Relaxed structures: P4/nmm LaOF(100) on I-42d CuGaS2(101)

4 cells of LaOF(100) on 3 of CuGaS2(101), with [021] along [1-3-1]; the film is strained by +1.2% and −2.0% in the plane and +0.7% along its normal. The learned potential PET-MAD placed the film on the substrate, for up to three pairs of terminations. DFT then relaxed up to 6 Å on each side of the interface, with the rest of the substrate held and the rest of the film rigid, and the same atoms of each slab alone.

The interface (30 Cu, 36 F, 30 Ga, 36 La, 36 O and 60 S atoms), relaxed in r2SCAN+rVV10:
228
Lattice="7.9583 5.8653 0 -7.9583 5.8653 0 0 0 53.76" pbc="T T F"
S -1.647 1.563 6.513
S -4.299 7.428 6.513
S 1.006 7.428 6.513
Cu -0.073 0.267 7.067
Cu -2.726 6.132 7.067
Cu 2.58 6.132 7.067
Cu -0.305 2.854 7.72
Cu -2.958 8.719 7.72
Cu 2.348 8.719 7.72
S -6.537 4.95 8.019
S -1.231 4.95 8.019
S 4.074 4.95 8.019
Ga -5.22 6.821 8.47
Ga 0.085 6.821 8.47
Ga 5.391 6.821 8.47
S 1.361 2.685 9.176
S -1.292 8.55 9.176
S 4.013 8.55 9.176
Ga -2.66 4.486 9.765
Ga 2.645 4.486 9.765
Ga -0.008 10.351 9.765
S -3.987 6.245 10.35
S 1.318 6.245 10.35
S 6.624 6.245 10.35
Cu 0.001 2.138 10.927
Cu -2.652 8.004 10.927
Cu 2.654 8.004 10.927
S -1.324 3.899 11.527
S 3.982 3.899 11.527
S 1.329 9.764 11.527
Cu -5.306 5.665 12.118
Cu 0 5.665 12.118
Cu 5.306 5.665 12.118
S 1.326 1.565 12.707
S -1.326 7.43 12.707
S 3.979 7.43 12.707
Ga -2.653 3.332 13.301
Ga 2.653 3.332 13.301
Ga 0 9.197 13.301
S -3.982 5.098 13.892
S 1.324 5.098 13.892
S 6.629 5.098 13.892
Ga 0 0.999 14.484
Ga -2.653 6.865 14.484
Ga 2.653 6.865 14.484
S -1.326 2.767 15.078
S -3.979 8.632 15.078
S 1.326 8.632 15.078
Cu -5.306 4.532 15.667
Cu 0 4.532 15.667
Cu 5.306 4.532 15.667
S -6.629 6.298 16.258
S -1.324 6.298 16.258
S 3.982 6.298 16.258
Cu -2.653 2.199 16.85
Cu 2.653 2.199 16.85
Cu 0 8.065 16.85
S -3.979 3.964 17.439
S 1.326 3.964 17.439
S -1.326 9.83 17.439
Ga -2.653 5.732 18.033
Ga 2.653 5.732 18.033
Ga 0 11.597 18.033
S -1.329 1.633 18.624
S -3.982 7.498 18.624
S 1.324 7.498 18.624
Ga 0 3.399 19.216
Ga -2.653 9.264 19.216
Ga 2.653 9.264 19.216
S -6.632 5.166 19.809
S -1.326 5.166 19.809
S 3.979 5.166 19.809
Cu -5.306 6.931 20.399
Cu 0 6.932 20.399
Cu 5.306 6.931 20.399
S 1.329 2.832 20.99
S -1.324 8.698 20.99
S 3.982 8.698 20.99
Cu -2.653 4.599 21.582
Cu 2.653 4.599 21.582
Cu 0 10.464 21.582
S -3.979 6.364 22.171
S 1.326 6.364 22.171
S 6.632 6.364 22.171
Ga 0 2.266 22.765
Ga -2.653 8.131 22.765
Ga 2.653 8.131 22.765
S -1.329 4.032 23.356
S 3.977 4.032 23.356
S 1.324 9.898 23.356
Ga -5.301 5.791 23.945
Ga 5.292 5.811 23.929
Ga 0.007 5.8 23.951
S 1.375 1.731 24.504
S -1.313 7.571 24.544
S 3.924 7.536 24.573
Cu -2.687 3.425 25.075
Cu 2.677 3.495 25.157
Cu 0.083 9.281 25.221
S 6.684 5.241 25.637
S -3.977 5.176 25.696
S 1.349 5.267 25.736
Cu 0.041 1.127 26.242
Cu -2.693 6.976 26.256
Cu 2.608 7.062 26.431
S -1.303 2.869 26.785
S -3.879 8.843 26.904
S 1.217 8.721 27.158
Ga -0.046 4.649 27.42
Ga 5.318 4.854 27.398
Ga -5.233 4.56 27.521
S -6.433 6.472 27.881
S -1.439 6.389 28.073
S 4.062 6.554 28.155
Ga -2.354 2.395 28.73
Ga 2.757 2.448 28.652
Ga -0.439 8.303 28.856
S 1.091 3.869 29.194
S -1.33 10.323 29.183
S -3.882 4.008 29.26
O -1.395 1.839 30.227
O -4.76 7.712 30.345
La 0.829 0.712 30.694
O -0.567 7.8 30.653
La -2.936 6.302 30.874
La 1.178 6.235 31.066
La 4.938 6.202 31.136
F 3.118 4.667 31.173
O 3.044 7.453 31.156
F -0.98 4.977 31.326
F -5.249 5.345 31.647
F 7.191 5.425 32.016
O 0.989 1.825 32.686
O -2.91 7.578 32.788
La 3.044 3.002 32.884
La -0.885 8.924 32.943
La 3.03 8.924 32.911
La -0.986 3.129 32.965
F -2.977 4.697 32.976
O 0.987 7.528 32.987
O 5.123 7.635 32.98
F 4.965 4.603 33.113
F 1.11 4.661 33.058
F 1.073 10.234 33.528
O -4.94 7.67 34.915
O -0.886 1.845 34.971
F -0.964 4.716 34.959
F 3.038 4.7 35.009
La -6.921 6.356 34.961
La -2.937 6.38 34.978
La 1.062 6.38 35.015
La 5.043 6.38 35.016
O -0.974 7.693 34.971
O 3.05 7.676 34.975
F -4.835 4.767 35.104
F -1.002 10.614 35.08
O 1.054 1.778 37.029
La -0.936 3.06 37.029
La 3.043 3.06 37.029
F -2.926 4.736 37.029
F 1.053 4.736 37.029
F 5.033 4.736 37.029
O -2.925 7.643 37.029
O 1.054 7.643 37.029
O 5.033 7.643 37.029
La -0.936 8.925 37.029
La 3.043 8.925 37.029
F 1.053 10.601 37.029
O -0.936 1.8 39.072
F -4.915 4.709 39.072
F -0.936 4.709 39.072
F 3.043 4.709 39.072
La -6.905 6.384 39.072
La -2.926 6.384 39.072
La 1.054 6.384 39.072
La 5.033 6.384 39.072
O -4.915 7.666 39.072
O -0.936 7.666 39.072
O 3.044 7.666 39.072
F -0.936 10.574 39.072
O 1.054 1.778 41.115
La -0.936 3.06 41.115
La 3.043 3.06 41.115
F -2.926 4.736 41.116
F 1.053 4.736 41.116
F 5.033 4.736 41.116
O -2.925 7.643 41.115
O 1.054 7.643 41.115
O 5.033 7.643 41.115
La -0.936 8.925 41.115
La 3.043 8.925 41.115
F 1.053 10.601 41.116
La -6.906 6.39 43.128
La -2.927 6.39 43.128
La 1.053 6.39 43.128
La 5.032 6.39 43.128
O -0.935 1.815 43.167
F -4.914 4.718 43.165
F -0.935 4.718 43.165
F 3.044 4.718 43.165
O -4.914 7.68 43.167
O -0.935 7.68 43.167
O 3.044 7.68 43.167
F -0.935 10.584 43.165
O 1.054 1.719 45.217
F -2.923 4.705 45.198
F 1.056 4.705 45.198
F 5.035 4.705 45.198
O -2.925 7.584 45.217
O 1.054 7.584 45.217
O 5.033 7.584 45.217
F 1.056 10.571 45.198
La -0.936 3.021 45.302
La 3.043 3.021 45.302
La -0.936 8.887 45.302
La 3.043 8.887 45.302
La -6.907 6.333 47.125
La -2.928 6.333 47.125
La 1.051 6.333 47.125
La 5.03 6.333 47.125
O -0.936 1.637 47.222
F -4.913 4.703 47.183
F -0.934 4.703 47.183
F 3.046 4.703 47.183
O -4.915 7.503 47.222
O -0.936 7.503 47.222
O 3.043 7.503 47.222
F -0.933 10.569 47.183

The strained slab of P4/nmm LaOF(100) alone (36 F, 36 La and 36 O atoms), relaxed in r2SCAN+rVV10:
108
Lattice="7.9583 5.8653 0 -7.9583 5.8653 0 0 0 30.24" pbc="T T F"
O -0.913 1.634 6.977
F -4.893 4.723 7.028
F -0.915 4.716 7.031
F 3.066 4.717 7.033
O -4.895 7.503 6.979
O -0.916 7.495 6.973
O 3.063 7.494 6.971
F -0.915 10.584 7.029
La -6.884 6.326 7.103
La -2.904 6.325 7.101
La 1.074 6.316 7.097
La 5.054 6.321 7.099
La -0.917 3.018 8.904
La 3.064 3.02 8.904
La -0.913 8.882 8.901
La 3.062 8.881 8.9
O 1.075 1.719 8.989
F -2.907 4.695 9.011
F 1.075 4.694 9.007
F 5.056 4.695 9.01
O -2.904 7.584 8.987
O 1.075 7.583 8.987
O 5.053 7.584 8.986
F 1.076 10.559 9.012
O -0.917 1.801 11.029
F -4.895 4.712 11.04
F -0.915 4.71 11.036
F 3.064 4.711 11.037
O -4.893 7.666 11.03
O -0.914 7.667 11.028
O 3.064 7.668 11.027
F -0.914 10.576 11.038
La -6.884 6.37 11.067
La -2.905 6.371 11.067
La 1.075 6.372 11.066
La 5.053 6.371 11.066
O 1.075 1.767 13.08
La -0.915 3.049 13.08
La 3.064 3.049 13.08
F -2.905 4.725 13.08
F 1.075 4.725 13.08
F 5.054 4.725 13.08
O -2.904 7.633 13.08
O 1.075 7.633 13.08
O 5.054 7.633 13.08
La -0.915 8.914 13.08
La 3.064 8.914 13.08
F 1.074 10.59 13.08
O -0.915 1.79 15.124
F -4.894 4.698 15.124
F -0.915 4.698 15.124
F 3.065 4.698 15.124
La -6.884 6.374 15.124
La -2.905 6.374 15.124
La 1.075 6.374 15.124
La 5.054 6.374 15.124
O -4.894 7.655 15.124
O -0.915 7.655 15.124
O 3.065 7.655 15.124
F -0.915 10.564 15.124
O 1.075 1.767 17.167
La -0.915 3.049 17.167
La 3.064 3.049 17.167
F -2.905 4.725 17.167
F 1.075 4.725 17.167
F 5.054 4.725 17.167
O -2.904 7.633 17.167
O 1.075 7.633 17.167
O 5.054 7.633 17.167
La -0.915 8.914 17.167
La 3.064 8.914 17.167
F 1.074 10.59 17.167
O -0.914 1.804 19.219
F -4.893 4.708 19.216
F -0.914 4.708 19.216
F 3.065 4.708 19.216
La -6.885 6.379 19.18
La -2.906 6.379 19.18
La 1.074 6.379 19.18
La 5.053 6.379 19.18
O -4.893 7.67 19.219
O -0.914 7.67 19.219
O 3.065 7.67 19.219
F -0.914 10.573 19.216
F -2.902 4.695 21.249
F 1.077 4.695 21.249
F 5.056 4.695 21.249
F 1.077 10.56 21.249
O 1.075 1.708 21.268
O -2.904 7.574 21.268
O 1.075 7.574 21.268
O 5.054 7.574 21.268
La -0.915 3.011 21.354
La 3.064 3.011 21.354
La -0.915 8.876 21.354
La 3.064 8.876 21.354
F -4.892 4.693 23.235
F -0.913 4.693 23.235
F 3.067 4.693 23.235
La -6.886 6.322 23.177
La -2.907 6.322 23.177
La 1.072 6.322 23.177
La 5.051 6.322 23.177
F -0.913 10.558 23.235
O -0.915 1.627 23.273
O -4.894 7.492 23.273
O -0.915 7.492 23.273
O 3.064 7.492 23.273

The interface (30 Cu, 36 F, 30 Ga, 36 La, 36 O and 60 S atoms), relaxed in r2SCAN+rVV10:
228
Lattice="7.9583 5.8653 0 -7.9583 5.8653 0 0 0 56" pbc="T T F"
S -6.631 5.031 7.51
S -1.326 5.031 7.51
S 3.98 5.031 7.51
S 1.266 2.735 8.498
S -1.387 8.601 8.498
S 3.919 8.601 8.498
Ga -5.686 6.636 8.636
Ga -0.381 6.636 8.636
Ga 4.925 6.636 8.636
Ga -2.661 4.394 9.19
Ga 2.645 4.394 9.19
Ga -0.008 10.259 9.19
S -3.904 6.236 9.918
S 1.401 6.236 9.918
S 6.707 6.236 9.918
Cu 0.099 2.175 10.379
Cu -2.554 8.04 10.379
Cu 2.752 8.04 10.379
S -1.339 3.873 11.02
S 3.967 3.873 11.02
S 1.314 9.738 11.02
Cu -5.339 5.646 11.601
Cu -0.033 5.646 11.601
Cu 5.272 5.646 11.601
S 1.327 1.569 12.213
S -1.326 7.435 12.213
S 3.98 7.435 12.213
Ga -2.653 3.332 12.802
Ga 2.653 3.332 12.802
Ga 0 9.197 12.802
S -3.982 5.098 13.394
S 1.324 5.098 13.394
S 6.629 5.098 13.394
Ga 0 0.999 13.985
Ga -2.653 6.865 13.985
Ga 2.653 6.865 13.985
S -1.326 2.767 14.579
S -3.979 8.632 14.579
S 1.326 8.632 14.579
Cu -5.306 4.532 15.168
Cu 0 4.532 15.168
Cu 5.306 4.532 15.168
S -6.629 6.298 15.76
S -1.324 6.298 15.76
S 3.982 6.298 15.76
Cu -2.653 2.199 16.351
Cu 2.653 2.199 16.351
Cu 0 8.065 16.351
S -3.979 3.964 16.94
S 1.326 3.964 16.94
S -1.326 9.83 16.94
Ga -2.653 5.732 17.534
Ga 2.653 5.732 17.534
Ga 0 11.597 17.534
S -1.329 1.633 18.125
S -3.982 7.498 18.125
S 1.324 7.498 18.125
Ga 0 3.399 18.717
Ga -2.653 9.264 18.717
Ga 2.653 9.264 18.717
S -6.632 5.166 19.311
S -1.326 5.166 19.311
S 3.979 5.166 19.311
Cu -5.306 6.931 19.9
Cu 0 6.932 19.9
Cu 5.306 6.931 19.9
S 1.329 2.832 20.491
S -1.324 8.698 20.491
S 3.982 8.698 20.491
Cu -2.653 4.599 21.083
Cu 2.653 4.599 21.083
Cu 0 10.464 21.083
S -3.979 6.364 21.672
S 1.326 6.364 21.672
S 6.632 6.364 21.672
Ga 0 2.266 22.266
Ga -2.653 8.131 22.266
Ga 2.653 8.131 22.266
S -1.329 4.032 22.857
S 3.977 4.032 22.857
S 1.324 9.898 22.857
Ga -5.306 5.798 23.449
Ga 0 5.798 23.449
Ga 5.306 5.799 23.449
S 1.326 1.701 24.042
S -1.326 7.566 24.042
S 3.979 7.566 24.042
Cu -2.653 3.466 24.632
Cu 2.653 3.466 24.632
Cu 0 9.331 24.632
S -3.95 5.245 25.21
S 1.333 5.213 25.229
S 6.654 5.247 25.214
Cu -2.674 7.034 25.827
Cu 2.656 6.977 25.811
Cu 0.063 1.115 25.887
S 1.386 8.797 26.341
S -1.324 2.871 26.382
S 3.932 2.917 26.42
Ga 0.021 4.599 27.012
Ga 5.309 4.638 26.959
Ga -5.246 4.657 27
S -1.219 6.448 27.481
S 3.974 6.398 27.573
S -6.477 6.485 27.63
Ga 0.093 8.22 28.124
Ga -2.598 2.272 28.194
Ga 2.773 2.413 28.356
S -1.295 9.937 28.694
S -3.901 4.098 28.788
Cu 7.662 6.055 28.796
Cu 2.278 6.011 28.937
Cu -2.881 6.085 28.851
S 1.183 4.044 28.955
S -1.527 1.577 30.013
S -3.817 7.718 30.04
S 1.232 7.703 29.952
Cu -0.511 3.558 30.414
Cu 2.66 9.316 30.413
Cu -2.216 9.068 30.706
O -1.202 4.369 32.002
O -1.322 10.129 32.016
O -5.231 4.367 32.084
O 2.723 4.503 32.224
La -7.274 5.584 32.202
La -3.26 5.671 32.249
La 0.78 5.727 32.267
La 4.673 5.697 32.282
F -1.278 7.152 32.434
F 2.8 7.266 32.429
F -5.367 7.045 32.616
F -1.202 1.081 32.852
O 0.706 10.315 34.135
La -1.235 3.117 34.213
La 2.71 3.135 34.151
O -3.234 4.441 34.171
O 4.743 4.446 34.205
O 0.697 4.459 34.213
La -1.285 8.96 34.182
La 2.726 8.982 34.204
F -3.25 7.327 34.255
F 0.75 7.356 34.269
F 4.659 7.368 34.334
F 0.756 1.559 34.441
O -5.245 4.374 36.238
O 2.722 4.375 36.249
O -1.244 10.227 36.25
F -1.278 1.466 36.298
O -1.268 4.368 36.261
La -7.232 5.686 36.271
La -3.251 5.676 36.279
La 0.735 5.666 36.282
La 4.715 5.667 36.279
F -5.202 7.316 36.319
F -1.263 7.326 36.261
F 2.706 7.337 36.288
F 0.732 1.451 38.308
La -1.257 3.127 38.308
La 2.722 3.127 38.308
O -3.247 4.409 38.308
O 0.733 4.409 38.308
O 4.712 4.409 38.308
F -3.247 7.317 38.308
F 0.732 7.317 38.308
F 4.711 7.317 38.308
La -1.257 8.993 38.308
La 2.722 8.993 38.308
O 0.733 10.274 38.308
F -1.257 1.478 40.351
O -5.236 4.386 40.351
O -1.257 4.386 40.351
O 2.722 4.386 40.351
La -7.226 5.668 40.351
La -3.247 5.668 40.351
La 0.732 5.668 40.351
La 4.712 5.668 40.351
F -5.236 7.343 40.351
F -1.257 7.343 40.351
F 2.722 7.343 40.351
O -1.257 10.252 40.351
F 0.732 1.451 42.395
La -1.257 3.127 42.395
La 2.722 3.127 42.395
O -3.247 4.409 42.395
O 0.733 4.409 42.395
O 4.712 4.409 42.395
F -3.247 7.317 42.395
F 0.732 7.317 42.395
F 4.711 7.317 42.395
La -1.257 8.993 42.395
La 2.722 8.993 42.395
O 0.733 10.274 42.395
F -1.256 1.468 44.444
O -5.236 4.372 44.447
O -1.257 4.372 44.447
O 2.723 4.372 44.447
La -7.227 5.663 44.407
La -3.248 5.663 44.407
La 0.731 5.663 44.407
La 4.711 5.663 44.407
F -5.235 7.334 44.444
F -1.256 7.334 44.444
F 2.723 7.334 44.444
O -1.257 10.238 44.447
F 0.735 1.482 46.477
O -3.246 4.468 46.496
O 0.733 4.468 46.496
O 4.712 4.468 46.496
F -3.245 7.347 46.477
F 0.735 7.347 46.477
F 4.714 7.347 46.477
O 0.733 10.333 46.496
La -1.257 3.166 46.581
La 2.722 3.166 46.581
La -1.257 9.031 46.581
La 2.722 9.031 46.581
La -7.229 5.719 48.404
La -3.249 5.719 48.404
La 0.73 5.719 48.404
La 4.709 5.719 48.404
F -1.255 1.484 48.462
O -5.236 4.55 48.501
O -1.257 4.55 48.501
O 2.722 4.55 48.501
F -5.234 7.349 48.462
F -1.255 7.349 48.462
F 2.724 7.349 48.462
O -1.257 10.415 48.501
